Relaxed structures: C2/m TaSb2(20-1) on Fm-3m KCl(100)

6 cells of TaSb2(20-1) on 8 of KCl(100), with [132] along [011]; the film is strained by +0.9% and −3.1% in the plane and +1.0% along its normal. The learned potential PET-MAD placed the film on the substrate, for up to three pairs of terminations. DFT then relaxed up to 6 Å on each side of the interface, with the rest of the substrate held and the rest of the film rigid, and the same atoms of each slab alone.

The interface (48 Cl, 48 K, 72 Sb and 36 Ta atoms), relaxed in r2SCAN+rVV10:
204
Lattice="-8.8252 0 0 -4.4126 -17.6503 0 0 0 46.08" pbc="T T F"
Cl -8.828 -17.648 6.919
Cl -4.415 -17.648 6.919
K -11.033 -15.442 6.944
K -6.62 -15.442 6.944
Cl -8.828 -13.236 6.919
Cl -4.415 -13.236 6.919
K -11.033 -11.03 6.944
K -6.62 -11.03 6.944
Cl -8.828 -8.823 6.919
Cl -4.415 -8.823 6.919
K -6.62 -6.617 6.944
K -2.207 -6.617 6.944
Cl -8.828 -4.411 6.919
Cl -4.415 -4.411 6.919
K -6.62 -2.204 6.944
K -2.207 -2.204 6.944
K -13.23 -17.645 10.037
K -8.818 -17.645 10.037
Cl -11.029 -15.441 10.037
Cl -6.616 -15.441 10.037
K -8.818 -13.233 10.037
K -4.405 -13.233 10.037
Cl -11.029 -11.028 10.037
Cl -6.616 -11.028 10.037
K -8.818 -8.82 10.037
K -4.405 -8.82 10.037
Cl -6.616 -6.616 10.037
Cl -2.204 -6.616 10.037
K -8.818 -4.407 10.037
K -4.405 -4.407 10.037
Cl -6.616 -2.203 10.037
Cl -2.204 -2.203 10.037
K -11.031 -15.444 13.161
K -6.619 -15.444 13.161
Cl -8.825 -13.238 13.161
Cl -4.413 -13.238 13.161
K -11.031 -11.031 13.161
K -6.619 -11.031 13.161
Cl -8.825 -8.825 13.161
Cl -4.413 -8.825 13.161
K -6.619 -6.619 13.161
K -2.206 -6.619 13.161
Cl -8.825 -4.413 13.161
Cl -4.413 -4.413 13.161
K -6.619 -2.206 13.161
K -2.206 -2.206 13.161
Cl -4.413 0 13.161
Cl 0 0 13.161
Cl -11.031 -15.444 16.281
Cl -6.619 -15.444 16.281
K -8.825 -13.238 16.281
K -4.413 -13.238 16.281
Cl -11.031 -11.031 16.281
Cl -6.619 -11.031 16.281
K -8.825 -8.825 16.281
K -4.413 -8.825 16.281
Cl -6.619 -6.619 16.281
Cl -2.206 -6.619 16.281
K -8.825 -4.413 16.281
K -4.413 -4.413 16.281
Cl -6.619 -2.206 16.281
Cl -2.206 -2.206 16.281
K -4.413 0 16.281
K 0 0 16.281
K -6.62 -15.44 19.342
Cl -4.419 0.001 19.338
Cl -4.412 -17.643 19.368
K -11.034 -15.439 19.388
Cl -8.827 -13.232 19.368
Cl -4.414 -13.234 19.382
K -11.033 -11.022 19.385
K -6.619 -11.02 19.418
Cl -8.829 -8.815 19.424
Cl -4.41 -8.819 19.424
K -6.616 -6.618 19.4
Cl -8.83 -4.423 19.408
Cl -4.411 -4.413 19.412
K -6.627 -2.213 19.373
K -2.203 -2.211 19.384
K -2.212 -6.615 19.462
K -4.439 -17.623 22.444
Cl -6.65 -15.453 22.389
K -8.824 -13.234 22.436
Cl -6.645 -2.141 22.445
K -4.408 -0.011 22.377
Cl -11.016 -15.45 22.51
K -4.412 -13.26 22.467
Cl -6.605 -11.062 22.544
Cl -11.029 -11.045 22.454
Cl -6.601 -6.612 22.481
K -8.81 -4.394 22.519
K -4.432 -4.381 22.538
Cl -2.199 -2.208 22.456
K -8.819 -8.823 22.551
K -4.398 -8.836 22.551
Cl -2.214 -6.594 22.676
Sb -3.986 -12.104 25.938
Sb -10.611 -9.183 25.928
Sb -8.391 -6.229 25.948
Sb -6.197 -3.305 25.935
Sb -3.983 -0.349 25.941
Sb -6.195 -15.046 25.955
Sb -9.366 -12.546 26.027
Sb -7.145 -9.615 25.999
Sb -4.957 -6.681 26.027
Sb -2.733 -3.724 26.012
Sb -0.534 -0.807 26.008
Sb -11.569 -15.507 26.052
Ta -8.853 -15.288 26.94
Ta -6.646 -12.346 26.938
Ta -4.44 -9.405 26.942
Ta -2.237 -6.469 26.928
Ta -8.849 -3.523 26.94
Ta -6.646 -0.59 26.944
Ta -6.707 -17 28.065
Ta -4.498 -14.048 28.081
Ta -11.116 -11.113 28.062
Ta -8.917 -8.169 28.065
Ta -6.707 -5.238 28.078
Ta -4.495 -2.289 28.062
Sb -12.806 -16.789 28.586
Sb -10.59 -13.836 28.591
Sb -8.386 -10.891 28.59
Sb -6.188 -7.965 28.59
Sb -3.974 -5.018 28.578
Sb -1.768 -2.075 28.595
Sb -9.396 -17.217 29.03
Sb -7.192 -14.273 29.026
Sb -4.983 -11.327 29.029
Sb -2.778 -8.388 29.027
Sb -9.403 -5.451 29.024
Sb -7.185 -2.509 29.029
Sb -6.838 -16.864 31.016
Sb -4.632 -13.922 31.016
Sb -11.251 -10.98 31.016
Sb -9.044 -8.039 31.016
Sb -6.838 -5.097 31.016
Sb -4.632 -2.155 31.016
Sb -12.242 -17.314 31.333
Sb -10.036 -14.372 31.333
Sb -7.83 -11.43 31.333
Sb -5.623 -8.489 31.333
Sb -3.417 -5.547 31.333
Sb -1.211 -2.605 31.333
Ta -9.525 -17.099 31.977
Ta -7.319 -14.157 31.977
Ta -5.113 -11.215 31.977
Ta -2.907 -8.273 31.977
Ta -9.525 -5.332 31.977
Ta -7.319 -2.39 31.977
Ta -5.118 -15.894 33.15
Ta -11.737 -12.952 33.15
Ta -9.53 -10.011 33.15
Ta -7.324 -7.069 33.15
Ta -5.118 -4.127 33.15
Ta -2.911 -1.186 33.15
Sb -11.231 -15.685 33.796
Sb -9.024 -12.743 33.796
Sb -6.818 -9.802 33.796
Sb -4.612 -6.86 33.796
Sb -2.406 -3.918 33.796
Sb -9.024 -0.977 33.796
Sb -7.808 -16.131 34.113
Sb -5.602 -13.189 34.113
Sb -3.395 -10.247 34.113
Sb -10.014 -7.306 34.113
Sb -7.808 -4.364 34.113
Sb -5.602 -1.422 34.113
Sb -5.252 -15.781 36.064
Sb -11.871 -12.839 36.064
Sb -9.665 -9.898 36.064
Sb -7.458 -6.956 36.064
Sb -5.252 -4.014 36.064
Sb -3.046 -1.072 36.064
Sb -10.66 -16.223 36.489
Sb -8.454 -13.281 36.489
Sb -6.247 -10.339 36.489
Sb -4.041 -7.397 36.489
Sb -1.835 -4.456 36.489
Sb -8.454 -1.514 36.489
Ta -7.936 -16.006 37.025
Ta -5.729 -13.065 37.025
Ta -3.523 -10.123 37.025
Ta -10.142 -7.181 37.025
Ta -7.936 -4.239 37.025
Ta -5.729 -1.298 37.025
Ta -12.417 -14.774 38.133
Ta -10.211 -11.832 38.133
Ta -8.005 -8.89 38.133
Ta -5.798 -5.949 38.133
Ta -3.592 -3.007 38.133
Ta -1.386 -0.065 38.133
Sb -11.872 -17.543 39.02
Sb -9.665 -14.601 39.02
Sb -7.459 -11.66 39.02
Sb -5.253 -8.718 39.02
Sb -3.047 -5.776 39.02
Sb -0.84 -2.834 39.02
Sb -6.212 -15.038 39.238
Sb -4.006 -12.097 39.238
Sb -10.624 -9.155 39.238
Sb -8.418 -6.213 39.238
Sb -6.212 -3.272 39.238
Sb -4.006 -0.33 39.238

The strained slab of C2/m TaSb2(20-1) alone (72 Sb and 36 Ta atoms), relaxed in r2SCAN+rVV10:
108
Lattice="-8.8252 0 0 -4.4126 -17.6503 0 0 0 26.88" pbc="T T F"
Sb -6.166 -15.086 6.802
Sb -3.959 -12.144 6.802
Sb -10.578 -9.202 6.801
Sb -8.372 -6.261 6.801
Sb -6.166 -3.319 6.802
Sb -3.96 -0.377 6.801
Sb -11.548 -15.518 6.907
Sb -9.341 -12.576 6.907
Sb -7.135 -9.635 6.907
Sb -4.928 -6.693 6.907
Sb -2.722 -3.752 6.906
Sb -0.516 -0.81 6.907
Ta -8.826 -15.319 7.818
Ta -6.62 -12.378 7.818
Ta -4.413 -9.436 7.818
Ta -2.207 -6.494 7.818
Ta -8.826 -3.553 7.818
Ta -6.62 -0.611 7.818
Ta -6.686 -17.019 8.947
Ta -4.48 -14.077 8.947
Ta -11.099 -11.135 8.947
Ta -8.892 -8.194 8.947
Ta -6.686 -5.252 8.947
Ta -4.48 -2.31 8.947
Sb -12.78 -16.808 9.468
Sb -10.574 -13.866 9.468
Sb -8.367 -10.925 9.468
Sb -6.161 -7.983 9.468
Sb -3.955 -5.041 9.468
Sb -1.749 -2.099 9.468
Sb -9.375 -17.239 9.907
Sb -7.168 -14.297 9.907
Sb -4.962 -11.356 9.907
Sb -2.756 -8.414 9.907
Sb -9.375 -5.472 9.907
Sb -7.168 -2.531 9.908
Sb -6.815 -16.888 11.896
Sb -4.609 -13.946 11.896
Sb -11.227 -11.004 11.896
Sb -9.021 -8.062 11.896
Sb -6.815 -5.121 11.896
Sb -4.609 -2.179 11.896
Sb -12.219 -17.338 12.214
Sb -10.013 -14.396 12.214
Sb -7.807 -11.454 12.214
Sb -5.6 -8.512 12.214
Sb -3.394 -5.571 12.214
Sb -1.188 -2.629 12.214
Ta -9.502 -17.122 12.857
Ta -7.296 -14.181 12.857
Ta -5.09 -11.239 12.857
Ta -2.884 -8.297 12.857
Ta -9.502 -5.356 12.857
Ta -7.296 -2.414 12.857
Ta -5.095 -15.918 14.03
Ta -11.714 -12.976 14.03
Ta -9.507 -10.035 14.03
Ta -7.301 -7.093 14.03
Ta -5.095 -4.151 14.03
Ta -2.889 -1.209 14.03
Sb -11.208 -15.709 14.676
Sb -9.002 -12.767 14.676
Sb -6.795 -9.826 14.676
Sb -4.589 -6.884 14.676
Sb -2.383 -3.942 14.676
Sb -9.002 -1 14.676
Sb -7.785 -16.155 14.993
Sb -5.579 -13.213 14.993
Sb -3.372 -10.271 14.993
Sb -9.991 -7.33 14.993
Sb -7.785 -4.388 14.993
Sb -5.579 -1.446 14.993
Sb -5.229 -15.805 16.944
Sb -11.848 -12.863 16.944
Sb -9.642 -9.921 16.944
Sb -7.436 -6.98 16.944
Sb -5.229 -4.038 16.944
Sb -3.023 -1.096 16.944
Sb -10.637 -16.246 17.369
Sb -8.431 -13.305 17.369
Sb -6.224 -10.363 17.369
Sb -4.018 -7.421 17.369
Sb -1.812 -4.479 17.369
Sb -8.431 -1.538 17.369
Ta -7.913 -16.03 17.906
Ta -5.707 -13.088 17.906
Ta -3.5 -10.147 17.906
Ta -10.119 -7.205 17.906
Ta -7.913 -4.263 17.906
Ta -5.707 -1.322 17.906
Ta -12.394 -14.798 19.013
Ta -10.188 -11.856 19.013
Ta -7.982 -8.914 19.013
Ta -5.775 -5.973 19.013
Ta -3.569 -3.031 19.013
Ta -1.363 -0.089 19.013
Sb -11.849 -17.567 19.9
Sb -9.642 -14.625 19.9
Sb -7.436 -11.684 19.9
Sb -5.23 -8.742 19.9
Sb -3.024 -5.8 19.9
Sb -0.817 -2.858 19.9
Sb -6.189 -15.062 20.118
Sb -3.983 -12.121 20.118
Sb -10.601 -9.179 20.118
Sb -8.395 -6.237 20.118
Sb -6.189 -3.295 20.118
Sb -3.983 -0.354 20.118
